Relaxed structures: I-4 Ni3P(100) on Fm-3m MgO(100)

2 cells of Ni3P(100) on 9 of MgO(100), with [010] along [011]; the film is strained by +2.8% and +0.4% in the plane and −1.7% along its normal. The learned potential PET-MAD placed the film on the substrate, for up to three pairs of terminations. DFT then relaxed up to 6 Å on each side of the interface, with the rest of the substrate held and the rest of the film rigid, and the same atoms of each slab alone.

The interface (81 Mg, 72 Ni, 81 O and 24 P atoms), relaxed in r2SCAN+rVV10:
258
Lattice="8.8772 0 0 0 8.8772 0 0 0 44.8" pbc="T T F"
Mg 2.956 0 6.966
Mg 5.915 0 6.966
Mg 8.875 0 6.966
O 1.477 1.479 6.95
O 4.436 1.479 6.95
O 7.396 1.479 6.95
Mg 2.956 2.959 6.966
Mg 5.915 2.959 6.966
Mg 8.875 2.959 6.966
O 1.477 4.438 6.95
O 4.436 4.438 6.95
O 7.396 4.438 6.95
Mg 2.956 5.918 6.966
Mg 5.915 5.918 6.966
Mg 8.875 5.918 6.966
O 1.477 7.397 6.95
O 4.436 7.397 6.95
O 7.396 7.397 6.95
O 2.956 -0.001 9.073
O 5.915 -0.001 9.073
O 8.874 -0.001 9.073
Mg 1.477 1.479 9.055
Mg 4.436 1.479 9.055
Mg 7.395 1.479 9.055
O 2.956 2.958 9.073
O 5.915 2.958 9.073
O 8.874 2.958 9.073
Mg 1.477 4.439 9.055
Mg 4.436 4.439 9.055
Mg 7.395 4.439 9.055
O 2.956 5.918 9.073
O 5.915 5.918 9.073
O 8.874 5.918 9.073
Mg 1.477 7.397 9.055
Mg 4.436 7.397 9.055
Mg 7.395 7.397 9.055
Mg 2.957 0 11.149
Mg 5.916 0 11.149
Mg 8.875 0 11.149
Mg 2.957 2.959 11.149
Mg 5.916 2.959 11.149
Mg 8.875 2.959 11.149
Mg 2.957 5.918 11.149
Mg 5.916 5.918 11.149
Mg 8.875 5.918 11.149
O 1.478 1.479 11.167
O 4.437 1.479 11.167
O 7.396 1.479 11.167
O 1.478 4.438 11.167
O 4.437 4.438 11.167
O 7.396 4.438 11.167
O 1.478 7.397 11.167
O 4.437 7.397 11.167
O 7.396 7.397 11.167
O 0 0 13.249
O 2.959 0 13.249
O 5.918 0 13.249
Mg 1.48 1.48 13.249
Mg 4.439 1.48 13.249
Mg 7.398 1.48 13.249
O 0 2.959 13.249
O 2.959 2.959 13.249
O 5.918 2.959 13.249
Mg 1.48 4.439 13.249
Mg 4.439 4.439 13.249
Mg 7.398 4.439 13.249
O 0 5.918 13.249
O 2.959 5.918 13.249
O 5.918 5.918 13.249
Mg 1.48 7.398 13.249
Mg 4.439 7.398 13.249
Mg 7.398 7.398 13.249
Mg 0 0 15.342
Mg 2.959 0 15.342
Mg 5.918 0 15.342
O 1.48 1.48 15.342
O 4.439 1.48 15.342
O 7.398 1.48 15.342
Mg 0 2.959 15.342
Mg 2.959 2.959 15.342
Mg 5.918 2.959 15.342
O 1.48 4.439 15.342
O 4.439 4.439 15.342
O 7.398 4.439 15.342
Mg 0 5.918 15.342
Mg 2.959 5.918 15.342
Mg 5.918 5.918 15.342
O 1.48 7.398 15.342
O 4.439 7.398 15.342
O 7.398 7.398 15.342
O 0 0 17.434
O 2.959 0 17.434
O 5.918 0 17.434
Mg 1.48 1.48 17.434
Mg 4.439 1.48 17.434
Mg 7.398 1.48 17.434
O 0 2.959 17.434
O 2.959 2.959 17.434
O 5.918 2.959 17.434
Mg 1.48 4.439 17.434
Mg 4.439 4.439 17.434
Mg 7.398 4.439 17.434
O 0 5.918 17.434
O 2.959 5.918 17.434
O 5.918 5.918 17.434
Mg 1.48 7.398 17.434
Mg 4.439 7.398 17.434
Mg 7.398 7.398 17.434
Mg 0.008 0.006 19.532
Mg 2.961 0.005 19.538
Mg 5.909 0.006 19.53
O 1.484 1.486 19.536
O 4.436 1.484 19.537
O 7.397 1.483 19.535
Mg 0 2.959 19.535
Mg 2.965 2.956 19.533
Mg 5.915 2.957 19.538
O 1.487 4.433 19.529
O 4.438 4.433 19.535
O 7.393 4.436 19.532
Mg 0.006 5.915 19.522
Mg 2.965 5.917 19.532
Mg 5.908 5.915 19.53
O 1.487 7.399 19.528
O 4.434 7.399 19.532
O 7.396 7.399 19.521
O 0.029 0.01 21.625
O 5.907 0.012 21.603
Mg 1.491 1.488 21.645
Mg 7.392 1.475 21.633
O 8.866 2.955 21.637
Mg 1.508 4.435 21.621
Mg 4.441 4.433 21.645
Mg 7.377 4.446 21.622
O 0.014 5.919 21.579
O 2.975 5.915 21.647
O 5.894 5.897 21.629
Mg 1.504 7.398 21.618
Mg 4.426 7.397 21.645
Mg 7.386 7.401 21.576
O 2.939 0.004 21.661
Mg 4.432 1.482 21.665
O 2.976 2.958 21.658
O 5.918 2.97 21.683
O 7.394 7.398 23.549
O 1.498 4.44 23.641
Mg 0.022 5.927 23.6
O 7.405 1.438 23.734
O 4.431 1.468 23.741
Mg 0.014 3.024 23.703
O 7.402 4.496 23.741
O 4.425 7.399 23.721
Mg 0.015 8.827 23.708
Mg 5.903 8.84 23.7
O 1.453 1.504 23.842
Mg 2.952 2.965 23.847
Mg 2.955 5.913 23.828
Mg 5.908 5.986 23.78
O 1.476 7.381 23.819
Mg 2.983 8.87 23.843
Mg 5.905 2.918 23.869
O 4.463 4.433 23.975
Ni 7.567 0.896 25.713
Ni 7.636 5.126 25.704
Ni 0.983 1.963 25.916
Ni 0.972 6.655 25.909
Ni 4.578 4.542 26.128
P 7.838 7.616 26.195
P 7.883 3.087 26.348
Ni 4.688 0.125 26.377
P 2.584 5.377 26.709
P 2.67 0.9 26.783
Ni 5.954 2.249 26.829
Ni 6.063 6.615 26.814
Ni 0.621 4.352 27.213
Ni 0.546 8.781 27.243
Ni 2.775 3.123 27.387
Ni 2.774 7.602 27.426
Ni 6.762 0.025 27.776
Ni 6.743 4.459 27.806
Ni 8.491 6.499 28.002
Ni 8.547 2.057 28.093
P 4.874 3.455 28.181
P 4.925 7.805 28.213
Ni 4.232 5.65 28.312
Ni 4.259 1.296 28.442
Ni 1.872 1.141 28.937
Ni 1.858 5.62 28.93
P 1.203 3.344 29.09
P 1.168 7.767 29.079
Ni 6.488 2.136 29.356
Ni 6.484 6.56 29.357
Ni 8.235 4.414 29.658
Ni 8.227 8.857 29.666
Ni 3.333 3.196 29.839
Ni 3.335 7.604 29.832
Ni 5.515 4.409 30.108
Ni 5.526 8.834 30.101
P 3.476 0.982 30.532
P 3.479 5.426 30.517
Ni 0.114 2.152 30.59
Ni 0.102 6.583 30.578
P 7.063 3.196 31.137
Ni 1.57 4.388 31.094
P 7.063 7.634 31.137
Ni 1.57 8.827 31.094
Ni 5.005 2.176 31.548
Ni 5.005 6.615 31.548
Ni 7.204 0.952 31.807
Ni 7.204 5.391 31.807
Ni 2.344 2.217 32.03
Ni 2.344 6.656 32.03
Ni 4.07 4.345 32.33
Ni 4.07 8.783 32.33
P 0.503 1.159 32.58
P 0.503 5.597 32.58
Ni 8.694 3.42 32.722
Ni 8.694 7.858 32.722
Ni 6.284 3.445 33.243
Ni 6.284 7.883 33.243
P 5.59 1.156 33.422
P 5.59 5.595 33.422
Ni 2.073 4.361 33.666
Ni 2.073 8.799 33.666
Ni 3.725 2.202 33.986
Ni 3.725 6.641 33.986
Ni 7.791 0.991 34.178
Ni 7.791 5.43 34.178
Ni 1.154 2.174 34.453
Ni 1.154 6.613 34.453
P 7.877 3.216 34.826
P 7.877 7.655 34.826
Ni 4.501 4.339 34.866
Ni 4.501 8.778 34.866
Ni 5.944 2.201 35.351
Ni 5.944 6.639 35.351
P 2.657 0.983 35.518
P 2.657 5.422 35.518
Ni 0.611 4.317 35.755
Ni 0.611 8.755 35.755
Ni 6.667 0.027 36.301
Ni 6.667 4.466 36.301
Ni 2.816 3.217 36.387
Ni 2.816 7.656 36.387
Ni 8.512 2.085 36.566
Ni 8.512 6.524 36.566
Ni 4.297 1.127 36.998
P 4.92 3.379 37.04
Ni 4.297 5.565 36.998
P 4.92 7.817 37.04
Ni 1.747 1.115 37.507
Ni 1.747 5.554 37.507
Ni 6.522 2.172 37.714
Ni 6.522 6.611 37.714
P 1.091 3.227 37.785
P 1.091 7.665 37.785
Ni 8.297 0.043 37.919
Ni 8.297 4.482 37.919

The strained slab of I-4 Ni3P(100) alone (72 Ni and 24 P atoms), relaxed in r2SCAN+rVV10:
96
Lattice="8.8772 0 0 0 8.8772 0 0 0 25.6" pbc="T T F"
Ni 7.785 0.895 6.702
Ni 7.781 5.333 6.7
P 7.864 3.165 7.019
P 7.863 7.603 7.02
Ni 1.023 2.061 7.053
Ni 1.021 6.498 7.051
Ni 4.747 0.102 7.335
Ni 4.748 4.541 7.332
P 2.716 0.883 7.607
P 2.716 5.322 7.604
Ni 6.075 2.179 7.799
Ni 6.073 6.619 7.798
Ni 0.626 4.312 8.097
Ni 0.629 8.749 8.097
Ni 2.82 3.151 8.356
Ni 2.82 7.583 8.354
Ni 6.815 4.423 8.691
Ni 6.815 8.861 8.691
Ni 8.465 2.126 8.985
Ni 8.465 6.565 8.985
P 4.948 3.38 9.174
P 4.947 7.817 9.175
Ni 4.242 1.261 9.367
Ni 4.242 5.697 9.367
Ni 1.845 1.171 9.829
Ni 1.845 5.608 9.828
P 1.193 3.342 9.988
P 1.194 7.779 9.988
Ni 6.492 2.108 10.308
Ni 6.491 6.547 10.307
Ni 8.25 4.435 10.578
Ni 8.251 8.873 10.578
Ni 3.339 3.196 10.78
Ni 3.339 7.634 10.78
Ni 5.539 4.402 11.05
Ni 5.538 8.841 11.05
P 3.471 0.997 11.458
Ni 0.121 2.166 11.513
P 3.472 5.435 11.459
Ni 0.121 6.604 11.513
Ni 1.583 4.4 12.024
Ni 1.583 8.839 12.024
P 7.076 3.208 12.066
P 7.076 7.646 12.066
Ni 5.018 2.188 12.477
Ni 5.018 6.627 12.477
Ni 7.217 0.965 12.736
Ni 7.217 5.403 12.736
Ni 2.357 2.229 12.959
Ni 2.357 6.668 12.959
Ni 4.083 4.357 13.259
Ni 4.083 8.795 13.259
P 0.516 1.171 13.51
P 0.516 5.609 13.51
Ni 8.706 3.432 13.652
Ni 8.706 7.87 13.652
Ni 6.297 3.457 14.173
Ni 6.297 7.895 14.173
P 5.603 1.168 14.351
P 5.603 5.607 14.351
Ni 2.086 4.373 14.595
Ni 2.086 8.811 14.595
Ni 3.738 2.214 14.915
Ni 3.738 6.653 14.915
Ni 7.804 1.003 15.107
Ni 7.804 5.442 15.107
Ni 1.167 2.186 15.382
Ni 1.167 6.625 15.382
P 7.89 3.229 15.756
Ni 4.513 4.351 15.795
P 7.89 7.667 15.756
Ni 4.513 8.79 15.795
Ni 5.957 2.213 16.281
Ni 5.957 6.652 16.281
P 2.67 0.995 16.447
P 2.67 5.434 16.447
Ni 0.624 4.329 16.684
Ni 0.624 8.767 16.684
Ni 6.68 0.039 17.23
Ni 6.68 4.478 17.23
Ni 2.829 3.229 17.316
Ni 2.829 7.668 17.316
Ni 8.525 2.097 17.495
Ni 8.525 6.536 17.495
Ni 4.31 1.139 17.927
Ni 4.31 5.577 17.927
P 4.933 3.391 17.97
P 4.933 7.83 17.97
Ni 1.76 1.128 18.437
Ni 1.76 5.566 18.437
Ni 6.534 2.184 18.643
Ni 6.534 6.623 18.643
P 1.104 3.239 18.714
P 1.104 7.677 18.714
Ni 8.31 0.055 18.849
Ni 8.31 4.494 18.849

The interface (81 Mg, 72 Ni, 81 O and 24 P atoms), relaxed in r2SCAN+rVV10:
258
Lattice="8.8772 0 0 0 8.8772 0 0 0 44.8" pbc="T T F"
Mg 2.956 0 6.829
Mg 5.915 0 6.829
Mg 8.875 0 6.829
O 1.477 1.479 6.813
O 4.436 1.479 6.813
O 7.396 1.479 6.813
Mg 2.956 2.959 6.829
Mg 5.915 2.959 6.829
Mg 8.875 2.959 6.829
O 1.477 4.438 6.813
O 4.436 4.438 6.813
O 7.396 4.438 6.813
Mg 2.956 5.918 6.829
Mg 5.915 5.918 6.829
Mg 8.875 5.918 6.829
O 1.477 7.397 6.813
O 4.436 7.397 6.813
O 7.396 7.397 6.813
O 2.956 -0.001 8.936
O 5.915 -0.001 8.936
O 8.874 -0.001 8.936
Mg 1.477 1.479 8.917
Mg 4.436 1.479 8.917
Mg 7.395 1.479 8.917
O 2.956 2.958 8.936
O 5.915 2.958 8.936
O 8.874 2.958 8.936
Mg 1.477 4.439 8.917
Mg 4.436 4.439 8.917
Mg 7.395 4.439 8.917
O 2.956 5.918 8.936
O 5.915 5.918 8.936
O 8.874 5.918 8.936
Mg 1.477 7.397 8.917
Mg 4.436 7.397 8.917
Mg 7.395 7.397 8.917
Mg 2.957 0 11.012
Mg 5.916 0 11.012
Mg 8.875 0 11.012
O 1.478 1.479 11.029
O 4.437 1.479 11.029
O 7.396 1.479 11.029
Mg 2.957 2.959 11.012
Mg 5.916 2.959 11.012
Mg 8.875 2.959 11.012
O 1.478 4.438 11.029
O 4.437 4.438 11.029
O 7.396 4.438 11.029
Mg 2.957 5.918 11.012
Mg 5.916 5.918 11.012
Mg 8.875 5.918 11.012
O 1.478 7.397 11.029
O 4.437 7.397 11.029
O 7.396 7.397 11.029
O 0 0 13.112
O 2.959 0 13.112
O 5.918 0 13.112
Mg 1.48 1.48 13.112
Mg 4.439 1.48 13.112
Mg 7.398 1.48 13.112
O 0 2.959 13.112
O 2.959 2.959 13.112
O 5.918 2.959 13.112
Mg 1.48 4.439 13.112
Mg 4.439 4.439 13.112
Mg 7.398 4.439 13.112
O 0 5.918 13.112
O 2.959 5.918 13.112
O 5.918 5.918 13.112
Mg 1.48 7.398 13.112
Mg 4.439 7.398 13.112
Mg 7.398 7.398 13.112
Mg 0 0 15.204
Mg 2.959 0 15.204
Mg 5.918 0 15.204
O 1.48 1.48 15.204
O 4.439 1.48 15.204
O 7.398 1.48 15.204
Mg 0 2.959 15.204
Mg 2.959 2.959 15.204
Mg 5.918 2.959 15.204
O 1.48 4.439 15.204
O 4.439 4.439 15.204
O 7.398 4.439 15.204
Mg 0 5.918 15.204
Mg 2.959 5.918 15.204
Mg 5.918 5.918 15.204
O 1.48 7.398 15.204
O 4.439 7.398 15.204
O 7.398 7.398 15.204
O 0 0 17.297
O 2.959 0 17.297
O 5.918 0 17.297
Mg 1.48 1.48 17.297
Mg 4.439 1.48 17.297
Mg 7.398 1.48 17.297
O 0 2.959 17.297
O 2.959 2.959 17.297
O 5.918 2.959 17.297
Mg 1.48 4.439 17.297
Mg 4.439 4.439 17.297
Mg 7.398 4.439 17.297
O 0 5.918 17.297
O 2.959 5.918 17.297
O 5.918 5.918 17.297
Mg 1.48 7.398 17.297
Mg 4.439 7.398 17.297
Mg 7.398 7.398 17.297
O 1.481 1.477 19.394
O 4.44 1.477 19.392
O 7.4 1.478 19.398
Mg 2.962 2.957 19.388
Mg 5.92 2.958 19.395
Mg 8.873 2.959 19.395
O 1.48 4.442 19.391
O 4.439 4.442 19.389
O 7.396 4.441 19.396
Mg 2.962 5.921 19.392
Mg 5.92 5.921 19.397
Mg 8.873 5.92 19.396
O 1.481 7.398 19.397
O 4.439 7.397 19.396
O 7.399 7.398 19.4
Mg 2.963 8.876 19.395
Mg 5.921 8.875 19.397
Mg 8.876 8.876 19.4
O 2.943 -0.001 21.501
Mg 1.479 1.483 21.478
Mg 4.461 1.478 21.492
Mg 7.39 1.482 21.51
O 0.004 2.948 21.482
O 2.973 2.961 21.476
O 5.902 2.977 21.495
Mg 1.476 4.441 21.475
Mg 4.449 4.44 21.468
Mg 7.38 4.434 21.505
O 2.973 5.918 21.498
O 5.906 5.907 21.519
O 8.873 5.936 21.493
Mg 1.482 7.395 21.488
Mg 4.454 7.397 21.507
Mg 7.39 7.4 21.516
O 0.023 8.873 21.527
O 5.928 8.87 21.486
O 4.449 1.49 23.54
Mg 2.967 2.963 23.531
O 1.49 4.434 23.486
Mg 3.014 0.014 23.58
Mg 8.842 0.014 23.637
O 7.399 1.485 23.564
Mg 8.863 2.993 23.592
O 7.363 4.432 23.571
Mg 2.966 5.912 23.597
Mg 8.85 5.873 23.581
O 4.447 7.391 23.575
O 7.405 7.401 23.646
Mg 5.913 0.008 23.651
O 1.519 1.506 23.664
Mg 5.936 2.929 23.68
Mg 5.93 5.937 23.691
O 1.501 7.396 23.679
O 4.393 4.422 23.812
Ni 1.516 7.029 25.634
Ni 1.693 1.842 25.676
Ni 3.856 4.303 25.816
P 0.18 5.398 26.213
Ni 3.486 8.741 26.18
P 8.831 0.877 26.284
Ni 8.088 7.686 26.322
Ni 8.312 3.327 26.42
P 5.078 1.121 26.846
Ni 5.776 3.239 26.872
P 5.107 5.615 26.892
Ni 5.681 7.778 26.9
Ni 1.747 4.194 27.158
Ni 3.204 6.585 27.433
Ni 1.513 8.68 27.394
Ni 3.255 2.148 27.472
Ni 7.216 5.397 27.512
Ni 7.147 0.955 27.614
Ni 0.571 6.507 28.037
Ni 0.594 2.059 28.072
P 7.353 3.162 28.386
Ni 4.044 4.343 28.385
P 7.352 7.584 28.382
Ni 4.047 8.782 28.542
Ni 5.455 2.075 29.008
P 2.131 5.348 28.989
Ni 5.488 6.503 28.991
P 2.158 0.951 29.075
Ni 0.044 4.336 29.38
Ni 8.854 8.787 29.446
Ni 2.256 3.155 29.69
Ni 2.216 7.548 29.684
Ni 6.278 4.385 29.873
Ni 6.262 8.812 29.899
Ni 7.971 2.096 30.201
Ni 7.976 6.506 30.196
P 4.433 3.347 30.442
P 4.422 7.742 30.467
Ni 3.739 1.192 30.643
Ni 3.719 5.569 30.583
Ni 1.324 1.139 31.146
Ni 1.324 5.577 31.146
P 0.644 3.322 31.297
P 0.644 7.761 31.297
Ni 5.966 2.078 31.54
Ni 5.966 6.516 31.54
Ni 7.663 4.374 31.841
Ni 7.663 8.813 31.841
Ni 2.818 3.131 32.066
Ni 2.818 7.57 32.066
Ni 5.005 4.36 32.324
Ni 5.005 8.799 32.324
P 2.944 0.93 32.736
P 2.944 5.369 32.736
Ni 8.453 2.104 32.778
Ni 8.453 6.543 32.778
P 6.557 3.15 33.342
Ni 1.014 4.328 33.289
P 6.557 7.589 33.342
Ni 1.014 8.766 33.289
Ni 4.488 2.114 33.741
Ni 4.488 6.552 33.741
Ni 6.686 0.913 34.006
Ni 6.686 5.352 34.006
Ni 1.771 2.151 34.204
Ni 1.771 6.59 34.204
Ni 3.534 4.263 34.476
Ni 3.534 8.702 34.476
P 8.826 1.068 34.816
P 8.826 5.507 34.816
Ni 8.169 3.342 34.976
Ni 8.169 7.78 34.976
Ni 5.77 3.413 35.425
Ni 5.77 7.851 35.425
P 5.085 1.096 35.615
P 5.085 5.534 35.615
Ni 1.578 4.295 35.805
Ni 1.578 8.734 35.805
Ni 3.218 2.126 36.085
Ni 3.218 6.564 36.085
Ni 7.188 0.881 36.441
Ni 7.188 5.32 36.441
Ni 0.537 2.042 36.685
Ni 0.537 6.48 36.685
Ni 3.952 4.333 36.98
Ni 3.952 8.772 36.98
P 7.317 3.039 37.178
P 7.317 7.478 37.178
Ni 5.286 2.256 37.456
Ni 5.286 6.694 37.456
Ni 0.127 4.243 37.717
Ni 0.127 8.682 37.717
P 2.159 0.887 37.774
P 2.159 5.326 37.774
Ni 2.257 3.063 38.052
Ni 2.257 7.502 38.052

The strained slab of I-4 Ni3P(100) alone (72 Ni and 24 P atoms), relaxed in r2SCAN+rVV10:
96
Lattice="8.8772 0 0 0 8.8772 0 0 0 25.6" pbc="T T F"
Ni 1.78 2.158 6.733
Ni 1.78 6.597 6.733
P 0.078 0.958 6.88
Ni 3.499 4.39 6.942
P 0.077 5.397 6.88
Ni 3.499 8.828 6.942
Ni 8.307 3.285 7.146
Ni 8.307 7.724 7.146
P 5.119 1.118 7.623
P 5.119 5.556 7.623
Ni 5.732 3.303 7.675
Ni 5.732 7.742 7.675
Ni 1.529 4.24 8.103
Ni 1.529 8.679 8.103
Ni 7.221 0.951 8.267
Ni 7.221 5.39 8.267
Ni 3.363 2.201 8.37
Ni 3.363 6.64 8.37
Ni 0.541 2.035 8.894
Ni 0.541 6.474 8.894
P 7.385 3.15 9.136
P 7.385 7.588 9.136
Ni 4.081 4.368 9.31
Ni 4.081 8.806 9.31
P 2.157 0.945 9.84
Ni 5.536 2.061 9.789
P 2.157 5.383 9.84
Ni 5.536 6.5 9.789
Ni 0.008 4.343 10.213
Ni 0.008 8.782 10.213
Ni 2.235 3.152 10.483
Ni 2.235 7.59 10.483
Ni 6.31 4.371 10.665
Ni 6.31 8.81 10.665
Ni 7.978 2.096 11.007
Ni 7.978 6.535 11.007
P 4.459 3.329 11.248
P 4.459 7.767 11.248
Ni 3.752 1.192 11.421
Ni 3.752 5.63 11.421
Ni 1.338 1.14 11.944
Ni 1.338 5.579 11.944
P 0.658 3.324 12.095
P 0.658 7.762 12.095
Ni 5.98 2.079 12.338
Ni 5.98 6.518 12.338
Ni 7.677 4.376 12.639
Ni 7.677 8.814 12.639
Ni 2.832 3.133 12.864
Ni 2.832 7.571 12.864
Ni 5.019 4.362 13.122
Ni 5.019 8.801 13.122
P 2.958 0.932 13.535
P 2.958 5.37 13.535
Ni 8.467 2.106 13.576
Ni 8.467 6.545 13.576
P 6.571 3.152 14.14
Ni 1.028 4.329 14.087
P 6.571 7.591 14.14
Ni 1.028 8.768 14.087
Ni 4.502 2.115 14.539
Ni 4.502 6.554 14.539
Ni 6.7 0.915 14.804
Ni 6.7 5.353 14.804
Ni 1.785 2.153 15.002
Ni 1.785 6.592 15.002
Ni 3.547 4.265 15.274
Ni 3.547 8.704 15.274
P 8.84 1.07 15.614
P 8.84 5.508 15.614
Ni 8.183 3.343 15.774
Ni 8.183 7.782 15.774
Ni 5.784 3.414 16.223
Ni 5.784 7.853 16.223
P 5.099 1.097 16.413
P 5.099 5.536 16.413
Ni 1.592 4.297 16.604
Ni 1.592 8.736 16.604
Ni 3.232 2.127 16.883
Ni 3.232 6.566 16.883
Ni 7.202 0.883 17.239
Ni 7.202 5.322 17.239
Ni 0.551 2.044 17.483
Ni 0.551 6.482 17.483
Ni 3.966 4.335 17.779
Ni 3.966 8.774 17.779
P 7.331 3.041 17.976
P 7.331 7.479 17.976
Ni 5.299 2.258 18.254
Ni 5.299 6.696 18.254
Ni 0.141 4.245 18.515
Ni 0.141 8.683 18.515
P 2.173 0.889 18.573
P 2.173 5.328 18.573
Ni 2.271 3.065 18.85
Ni 2.271 7.504 18.85
